Relaxed structures: Fm-3m Au(111) on I4/mcm Ba3SiO5(110)

8 cells of Au(111) on 1 of Ba3SiO5(110), with [12-3] along [1-11]; the film is strained by +1.8% and −3.3% in the plane and +1.1% along its normal. The learned potential PET-MAD placed the film on the substrate, for up to three pairs of terminations. DFT then relaxed up to 6 Å on each side of the interface, with the rest of the substrate held and the rest of the film rigid, and the same atoms of each slab alone.

The interface (40 Au, 24 Ba, 40 O and 8 Si atoms), relaxed in r2SCAN+rVV10:
112
Lattice="7.6082 0 0 -0.6962 7.5763 0 0 0 46.08" pbc="T T F"
Ba 1.722 1.895 7.11
O 6.518 4.481 7.527
O 3.862 6.892 7.525
O 7.258 2.069 8.65
O 1.393 7.417 8.649
Si 3.742 0.054 8.694
O 3.803 1.718 8.655
Si -0.288 3.734 8.699
O 1.365 3.944 8.663
Ba 4.003 4.388 8.663
Ba 6.361 6.976 8.657
O 6.668 4.319 10.103
O 3.689 7.037 10.1
Ba 1.728 1.893 10.667
O 3.5 3.836 11.248
O 6.867 7.53 11.246
Ba 5.532 1.896 11.286
Ba 1.38 5.682 11.283
Ba 5.183 5.685 11.999
O 3.077 0.663 12.59
O 0.379 3.125 12.59
Si 3.804 0 13.903
O 5.416 0.307 13.903
Ba 0.471 0.517 13.903
Ba 2.984 3.271 13.903
O 5.648 3.481 13.903
Si -0.348 3.788 13.903
O -0.19 5.422 13.903
O 2.949 5.943 13.903
O 3.077 0.663 15.217
O 0.379 3.125 15.217
Ba 5.184 5.682 15.768
O 0 0 16.467
Ba 5.532 1.894 16.467
O 3.456 3.788 16.467
Ba 1.38 5.682 16.467
Ba 1.728 1.894 17.167
O 6.533 4.451 17.718
O 3.835 6.913 17.718
Si 3.804 0 19.031
O 3.963 1.633 19.031
O 7.101 2.155 19.031
Si -0.348 3.788 19.031
O 1.264 4.096 19.031
Ba 3.927 4.305 19.031
Ba 6.44 7.059 19.031
O 1.496 7.269 19.031
O 6.533 4.451 20.345
O 3.835 6.913 20.345
Ba 1.728 1.894 20.895
O 0.028 0.034 21.614
Ba 5.533 1.894 21.596
O 3.425 3.758 21.616
Ba 1.382 5.681 21.596
Ba 5.185 5.682 22.276
O 3.078 0.662 22.892
O 0.378 3.127 22.892
O 5.48 0.265 24.073
O 5.586 3.526 24.076
Si 7.197 3.849 24.13
O -0.238 5.482 24.073
O 3 5.885 24.077
Si 3.174 7.519 24.13
Ba 0.53 0.581 24.234
Ba 2.926 3.207 24.24
O 3.263 0.498 25.529
O 0.198 3.295 25.529
Ba 5.18 5.683 26.085
Ba 5.539 1.895 26.435
Ba 1.376 5.694 26.435
O 3.565 3.883 26.7
O 6.825 7.458 26.694
Au 3.398 3.713 28.928
Au 6.885 7.535 28.952
Au 2.743 0.894 29.238
Au 0.653 2.801 29.236
Au 6.214 4.682 29.273
Au 4.107 6.604 29.272
Au 5.505 1.859 29.526
Au 1.361 5.638 29.526
Au 2.41 2.624 31.581
Au 5.855 6.399 31.629
Au 7.235 1.609 31.734
Au 5.117 3.543 31.75
Au 3.078 5.401 31.748
Au 0.96 7.334 31.736
Au 4.402 0.644 31.784
Au 0.257 4.425 31.784
Au 6.073 0.381 34.118
Au 1.231 1.328 34.118
Au 3.997 2.275 34.118
Au 6.763 3.222 34.118
Au 1.921 4.169 34.118
Au 4.687 5.116 34.118
Au -0.155 6.063 34.118
Au 2.611 7.01 34.118
Au 0.086 0.066 36.516
Au 2.852 1.013 36.516
Au 5.618 1.96 36.516
Au 0.776 2.907 36.516
Au 3.542 3.854 36.516
Au 6.308 4.801 36.516
Au 1.466 5.748 36.516
Au 4.232 6.695 36.516
Au 4.475 0.706 38.976
Au 7.241 1.653 38.976
Au 2.399 2.6 38.976
Au 5.165 3.547 38.976
Au 0.323 4.494 38.976
Au 3.089 5.441 38.976
Au 5.855 6.388 38.976
Au 1.013 7.335 38.976

The slab of I4/mcm Ba3SiO5(110) alone (24 Ba, 40 O and 8 Si atoms), relaxed in r2SCAN+rVV10:
72
Lattice="7.6082 0 0 -0.6962 7.5763 0 0 0 33.6" pbc="T T F"
Ba 1.722 1.895 7.025
O 6.518 4.481 7.442
O 3.862 6.892 7.441
Si 3.742 0.054 8.61
O 3.803 1.718 8.571
O 7.258 2.069 8.565
Si -0.288 3.734 8.614
O 1.365 3.944 8.578
Ba 4.003 4.388 8.578
Ba 6.361 6.976 8.573
O 1.393 7.417 8.565
O 6.668 4.319 10.019
O 3.689 7.037 10.016
Ba 1.728 1.893 10.583
Ba 5.532 1.896 11.202
O 3.5 3.836 11.164
Ba 1.38 5.682 11.198
O 6.867 7.53 11.162
Ba 5.183 5.685 11.915
O 3.077 0.663 12.505
O 0.379 3.125 12.505
Si 3.804 0 13.819
O 5.416 0.307 13.819
Ba 0.471 0.517 13.819
Ba 2.984 3.271 13.819
O 5.648 3.481 13.819
Si -0.348 3.788 13.819
O -0.19 5.422 13.819
O 2.949 5.943 13.819
O 3.077 0.663 15.133
O 0.379 3.125 15.133
Ba 5.184 5.682 15.683
O 0 0 16.383
Ba 5.532 1.894 16.383
O 3.456 3.788 16.383
Ba 1.38 5.682 16.383
Ba 1.728 1.894 17.082
O 6.533 4.451 17.633
O 3.835 6.913 17.633
Si 3.804 0 18.947
O 3.963 1.633 18.947
O 7.101 2.155 18.947
Si -0.348 3.788 18.947
O 1.264 4.096 18.947
Ba 3.927 4.305 18.947
Ba 6.44 7.059 18.947
O 1.496 7.269 18.947
O 6.533 4.451 20.26
O 3.835 6.913 20.26
Ba 1.728 1.894 20.811
O 0.035 0.025 21.516
Ba 5.536 1.903 21.512
O 3.436 3.752 21.516
Ba 1.374 5.678 21.513
Ba 5.187 5.681 22.167
O 3.006 0.728 22.912
O 0.432 3.08 22.874
O 5.46 0.293 23.928
O 5.605 3.504 23.927
O -0.214 5.465 23.93
O 2.971 5.901 23.927
Si 7.203 3.842 24.053
Si 3.165 7.524 24.06
Ba 0.496 0.558 24.15
Ba 2.949 3.243 24.151
O 0.121 3.361 25.523
O 3.383 0.383 25.558
Ba 5.138 5.724 25.853
Ba 5.48 1.955 26.402
Ba 1.311 5.732 26.402
O 3.902 3.761 26.551
O -0.631 7.139 26.551

The strained slab of Fm-3m Au(111) alone (40 Au atoms), relaxed in r2SCAN+rVV10:
40
Lattice="7.6082 0 0 -0.6962 7.5763 0 0 0 23.04" pbc="T T F"
Au 0.058 0.042 6.699
Au 2.825 0.99 6.697
Au 5.591 1.936 6.697
Au 0.75 2.883 6.699
Au 3.515 3.831 6.697
Au 6.281 4.777 6.698
Au 1.439 5.725 6.698
Au 4.204 6.671 6.697
Au 4.454 0.687 9.133
Au 7.219 1.634 9.133
Au 2.378 2.581 9.134
Au 5.143 3.528 9.133
Au 0.301 4.475 9.134
Au 3.067 5.423 9.133
Au 5.833 6.369 9.134
Au 0.991 7.317 9.133
Au 6.081 0.385 11.524
Au 1.239 1.332 11.524
Au 4.005 2.279 11.524
Au 6.771 3.226 11.524
Au 1.929 4.173 11.524
Au 4.695 5.12 11.524
Au -0.148 6.067 11.524
Au 2.619 7.014 11.524
Au 0.094 0.07 13.922
Au 2.86 1.017 13.922
Au 5.626 1.964 13.922
Au 0.784 2.911 13.922
Au 3.55 3.858 13.922
Au 6.316 4.805 13.922
Au 1.474 5.752 13.922
Au 4.24 6.699 13.922
Au 4.483 0.71 16.382
Au 7.249 1.657 16.382
Au 2.407 2.604 16.382
Au 5.173 3.551 16.382
Au 0.331 4.498 16.382
Au 3.097 5.445 16.382
Au 5.863 6.392 16.382
Au 1.021 7.339 16.382

The interface (40 Au, 24 Ba, 40 O and 8 Si atoms), relaxed in r2SCAN+rVV10:
112
Lattice="7.6082 0 0 -0.6962 7.5763 0 0 0 46.08" pbc="T T F"
O -0.023 0.604 6.778
Ba 5.591 1.743 6.956
Ba 1.767 1.782 7.385
O 3.814 7.181 7.927
O 6.285 4.064 7.972
Ba 6.555 6.837 9.043
O 1.196 3.895 9.1
Si 7.189 3.6 9.249
Si 3.809 0.111 9.3
Ba 3.792 4.44 9.297
O 3.932 1.762 9.353
O 7.095 1.96 9.402
O 1.499 7.402 9.35
O 3.868 6.948 10.55
O 6.563 4.377 10.558
Ba 1.687 1.885 11.146
Ba 5.557 1.844 11.778
O 3.416 3.888 11.76
O 6.917 7.499 11.846
Ba 1.328 5.705 11.866
Ba 5.184 5.682 12.536
O 3.077 0.663 13.087
O 0.379 3.125 13.087
Si 3.804 0 14.4
O 5.416 0.307 14.4
Ba 0.471 0.517 14.4
Ba 2.984 3.271 14.4
O 5.648 3.481 14.4
Si -0.348 3.788 14.4
O -0.19 5.422 14.4
O 2.949 5.943 14.4
O 3.077 0.663 15.714
O 0.379 3.125 15.714
Ba 5.184 5.682 16.264
O 0 0 16.964
Ba 5.532 1.894 16.964
O 3.456 3.788 16.964
Ba 1.38 5.682 16.964
Ba 1.728 1.894 17.664
O 6.533 4.451 18.214
O 3.835 6.913 18.214
Si 3.804 0 19.528
O 3.963 1.633 19.528
O 7.101 2.155 19.528
Si -0.348 3.788 19.528
O 1.264 4.096 19.528
Ba 3.927 4.305 19.528
Ba 6.44 7.059 19.528
O 1.496 7.269 19.528
O 6.533 4.451 20.842
O 3.835 6.913 20.842
Ba 1.728 1.894 21.392
Ba 5.49 1.902 22.052
O 3.466 3.703 22.127
Ba 1.392 5.632 22.134
O 7.574 0.09 22.166
Ba 5.157 5.656 22.776
O 3.046 0.518 23.313
O 0.323 3.207 23.278
Ba 0.337 0.718 24.634
Si -0.327 3.899 24.613
O -0.228 5.559 24.618
O 3.01 5.755 24.617
Si 3.036 7.408 24.634
O 5.332 0.204 24.698
O 5.671 3.618 24.661
Ba 3.179 2.991 24.957
O 2.842 0.346 25.897
O 0.525 3.324 25.868
Ba 5.194 5.73 26.492
Ba 1.383 5.585 26.831
O 3.466 4.31 27.354
Au 0.207 0.454 29.453
Au 2.954 1.39 29.548
Au 5.767 2.351 29.519
Au 3.655 4.214 29.476
Au 0.86 3.243 29.621
Au 6.502 5.225 29.627
Au 4.396 7.147 29.612
Au 1.625 6.228 29.87
Au 4.123 2.693 31.945
Au 1.346 1.698 32.042
Au 6.868 3.613 32.045
Au 2.032 4.525 32.046
Au 4.766 5.483 31.983
Au 6.203 0.793 32.059
Au -0.073 6.459 32.117
Au 2.78 7.454 32.105
Au 1.786 0.125 34.439
Au 4.552 1.072 34.439
Au 7.318 2.019 34.439
Au 2.476 2.966 34.439
Au 5.242 3.913 34.439
Au 0.4 4.86 34.439
Au 3.166 5.807 34.439
Au 5.932 6.754 34.439
Au 0.172 0.434 36.837
Au 2.938 1.381 36.837
Au 5.704 2.328 36.837
Au 0.862 3.275 36.837
Au 3.628 4.222 36.837
Au 6.394 5.169 36.837
Au 1.552 6.116 36.837
Au 4.318 7.063 36.837
Au 6.159 0.74 39.297
Au 1.317 1.687 39.297
Au 4.083 2.634 39.297
Au 6.849 3.581 39.297
Au 2.007 4.528 39.297
Au 4.773 5.475 39.297
Au -0.07 6.422 39.297
Au 2.696 7.369 39.297

The slab of I4/mcm Ba3SiO5(110) alone (24 Ba, 40 O and 8 Si atoms), relaxed in r2SCAN+rVV10:
72
Lattice="7.6082 0 0 -0.6962 7.5763 0 0 0 33.6" pbc="T T F"
O -0.023 0.604 6.618
Ba 5.591 1.743 6.796
Ba 1.767 1.782 7.224
O 6.285 4.064 7.812
O 3.814 7.181 7.767
O 1.196 3.895 8.94
Ba 6.555 6.837 8.882
Si 3.809 0.111 9.14
Si 7.189 3.6 9.088
Ba 3.792 4.44 9.137
O 3.932 1.762 9.192
O 7.095 1.96 9.241
O 1.499 7.402 9.19
O 6.563 4.377 10.397
O 3.868 6.948 10.389
Ba 1.687 1.885 10.986
Ba 5.557 1.844 11.618
O 3.416 3.888 11.6
Ba 1.328 5.705 11.706
O 6.917 7.499 11.686
Ba 5.184 5.682 12.376
O 3.077 0.663 12.926
O 0.379 3.125 12.926
Si 3.804 0 14.24
O 5.416 0.307 14.24
Ba 0.471 0.517 14.24
Ba 2.984 3.271 14.24
O 5.648 3.481 14.24
Si -0.348 3.788 14.24
O -0.19 5.422 14.24
O 2.949 5.943 14.24
O 3.077 0.663 15.553
O 0.379 3.125 15.553
Ba 5.184 5.682 16.104
O 0 0 16.804
Ba 5.532 1.894 16.804
O 3.456 3.788 16.804
Ba 1.38 5.682 16.804
Ba 1.728 1.894 17.503
O 6.533 4.451 18.054
O 3.835 6.913 18.054
Si 3.804 0 19.368
O 3.963 1.633 19.368
O 7.101 2.155 19.368
Si -0.348 3.788 19.368
O 1.264 4.096 19.368
Ba 3.927 4.305 19.368
Ba 6.44 7.059 19.368
O 1.496 7.269 19.368
O 6.533 4.451 20.681
O 3.835 6.913 20.681
Ba 1.728 1.894 21.232
Ba 5.479 1.913 21.894
O 3.464 3.708 21.935
O 7.569 0.098 22.013
Ba 1.401 5.631 21.985
Ba 5.144 5.667 22.612
O 3.069 0.567 23.207
O 0.421 3.176 23.202
O 5.664 3.601 24.413
O -0.215 5.543 24.444
O 2.96 5.746 24.378
Ba 0.337 0.662 24.459
Si -0.333 3.891 24.469
Si 3.024 7.387 24.512
O 5.331 0.14 24.627
Ba 3.112 3.028 24.723
O 2.824 0.266 25.797
O 0.392 3.353 25.82
Ba 5.194 5.609 26.311
Ba 1.428 5.514 26.787
O 3.436 4.387 26.99

The interface (40 Au, 24 Ba, 40 O and 8 Si atoms), relaxed in r2SCAN+rVV10:
112
Lattice="7.6082 0 0 -0.6962 7.5763 0 0 0 44.8" pbc="T T F"
O 0.164 0.167 6.636
O 3.296 3.608 6.636
Ba 5.532 1.893 6.796
Ba 1.382 5.68 6.796
Ba 1.726 1.891 7.327
O 6.818 4.181 7.629
O 3.543 7.176 7.629
Ba 3.96 4.34 9.019
Ba 6.409 7.023 9.02
Si 3.744 0.053 9.118
Si -0.29 3.731 9.118
O 3.945 1.676 9.232
O 7.125 2.106 9.231
O 1.308 4.08 9.229
O 1.449 7.285 9.232
O 6.48 4.493 10.291
O 3.884 6.863 10.289
Ba 1.728 1.894 11.011
O 0 0 11.674
Ba 5.532 1.894 11.674
O 3.456 3.788 11.674
Ba 1.38 5.682 11.674
Ba 5.184 5.682 12.374
O 3.077 0.663 12.924
O 0.379 3.125 12.924
Si 3.804 0 14.238
O 5.416 0.307 14.238
Ba 0.471 0.517 14.238
Ba 2.984 3.271 14.238
O 5.648 3.481 14.238
Si -0.348 3.788 14.238
O -0.19 5.422 14.238
O 2.949 5.943 14.238
O 3.077 0.663 15.551
O 0.379 3.125 15.551
Ba 5.184 5.682 16.102
O 0 0 16.802
Ba 5.532 1.894 16.802
O 3.456 3.788 16.802
Ba 1.38 5.682 16.802
Ba 1.728 1.894 17.501
O 6.533 4.451 18.052
O 3.835 6.913 18.052
Si 3.804 0 19.366
O 3.963 1.633 19.366
O 7.101 2.155 19.366
Si -0.348 3.788 19.366
O 1.264 4.096 19.366
Ba 3.927 4.305 19.366
Ba 6.44 7.059 19.366
O 1.496 7.269 19.366
O 6.533 4.451 20.679
O 3.835 6.913 20.679
Ba 1.722 1.896 21.247
O 0.026 0.038 21.998
Ba 5.522 1.893 22.003
O 3.415 3.753 22
Ba 1.375 5.683 22.003
Ba 5.177 5.682 22.553
O 3.057 0.666 23.2
O 0.373 3.116 23.214
O 5.427 0.258 24.442
O 5.604 3.562 24.445
O -0.258 5.444 24.447
O 3.016 5.923 24.443
Si 7.232 3.801 24.508
Si 3.104 7.568 24.501
Ba 0.504 0.568 24.601
Ba 2.936 3.234 24.617
O 3.022 0.687 25.759
O 0.381 3.092 25.772
Ba 5.188 5.714 25.956
Au 2.631 0.92 28.125
Au 0.541 2.833 28.121
Au 5.373 1.839 28.425
Au 3.307 3.773 28.393
Au 1.191 5.657 28.432
Au 6.766 7.566 28.452
Au 6.068 4.619 28.729
Au 3.912 6.598 28.697
Au 2.054 2.412 30.633
Au 4.165 0.627 30.932
Au 6.961 1.558 30.862
Au 0.093 4.353 30.945
Au 2.78 5.277 30.944
Au 0.751 7.223 30.867
Au 4.831 3.389 30.953
Au 5.595 6.295 30.98
Au 5.807 0.272 33.298
Au 0.965 1.219 33.298
Au 3.731 2.166 33.298
Au 6.497 3.113 33.298
Au 1.655 4.06 33.298
Au 4.421 5.007 33.298
Au -0.421 5.954 33.298
Au 2.345 6.901 33.298
Au 2.586 0.904 35.695
Au 5.352 1.851 35.695
Au 0.51 2.798 35.695
Au 3.276 3.745 35.695
Au 6.042 4.692 35.695
Au 1.2 5.639 35.695
Au 3.966 6.586 35.695
Au 6.732 7.533 35.695
Au 4.209 0.597 38.155
Au 6.975 1.544 38.155
Au 2.133 2.491 38.155
Au 4.899 3.438 38.155
Au 0.057 4.385 38.155
Au 2.823 5.332 38.155
Au 5.589 6.279 38.155
Au 0.747 7.226 38.155

The slab of I4/mcm Ba3SiO5(110) alone (24 Ba, 40 O and 8 Si atoms), relaxed in r2SCAN+rVV10:
72
Lattice="7.6082 0 0 -0.6962 7.5763 0 0 0 33.6" pbc="T T F"
O 0.164 0.167 7.041
O 3.296 3.608 7.04
Ba 5.532 1.893 7.2
Ba 1.382 5.68 7.201
Ba 1.726 1.891 7.731
O 6.818 4.181 8.034
O 3.543 7.176 8.033
Ba 3.96 4.34 9.424
Ba 6.409 7.023 9.425
Si 3.744 0.053 9.522
Si -0.29 3.731 9.523
O 3.945 1.676 9.637
O 7.125 2.106 9.636
O 1.308 4.08 9.634
O 1.449 7.285 9.637
O 6.48 4.493 10.695
O 3.884 6.863 10.693
Ba 1.728 1.894 11.416
O 0 0 12.079
Ba 5.532 1.894 12.079
O 3.456 3.788 12.079
Ba 1.38 5.682 12.079
Ba 5.184 5.682 12.778
O 3.077 0.663 13.329
O 0.379 3.125 13.329
Si 3.804 0 14.642
O 5.416 0.307 14.642
Ba 0.471 0.517 14.642
Ba 2.984 3.271 14.642
O 5.648 3.481 14.642
Si -0.348 3.788 14.642
O -0.19 5.422 14.642
O 2.949 5.943 14.642
O 3.077 0.663 15.956
O 0.379 3.125 15.956
Ba 5.184 5.682 16.507
O 0 0 17.206
Ba 5.532 1.894 17.206
O 3.456 3.788 17.206
Ba 1.38 5.682 17.206
Ba 1.728 1.894 17.906
O 6.533 4.451 18.457
O 3.835 6.913 18.457
Si 3.804 0 19.77
O 3.963 1.633 19.77
O 7.101 2.155 19.77
Si -0.348 3.788 19.77
O 1.264 4.096 19.77
Ba 3.927 4.305 19.77
Ba 6.44 7.059 19.77
O 1.496 7.269 19.77
O 6.533 4.451 21.084
O 3.835 6.913 21.084
Ba 1.729 1.894 21.66
O 0.046 0.053 22.421
Ba 5.532 1.895 22.392
O 3.409 3.737 22.422
Ba 1.38 5.682 22.393
Ba 5.183 5.684 23.004
O 3.209 0.539 23.564
O 0.25 3.242 23.563
O 5.511 0.163 25.001
Ba 0.547 0.601 24.99
Ba 2.909 3.188 24.991
O 5.556 3.625 24.997
Si 7.208 3.838 24.964
O -0.341 5.503 24.994
O 3.104 5.861 25.005
Si 3.163 7.526 24.969
O 3.049 0.692 26.141
O 0.409 3.103 26.14
Ba 5.186 5.679 26.554
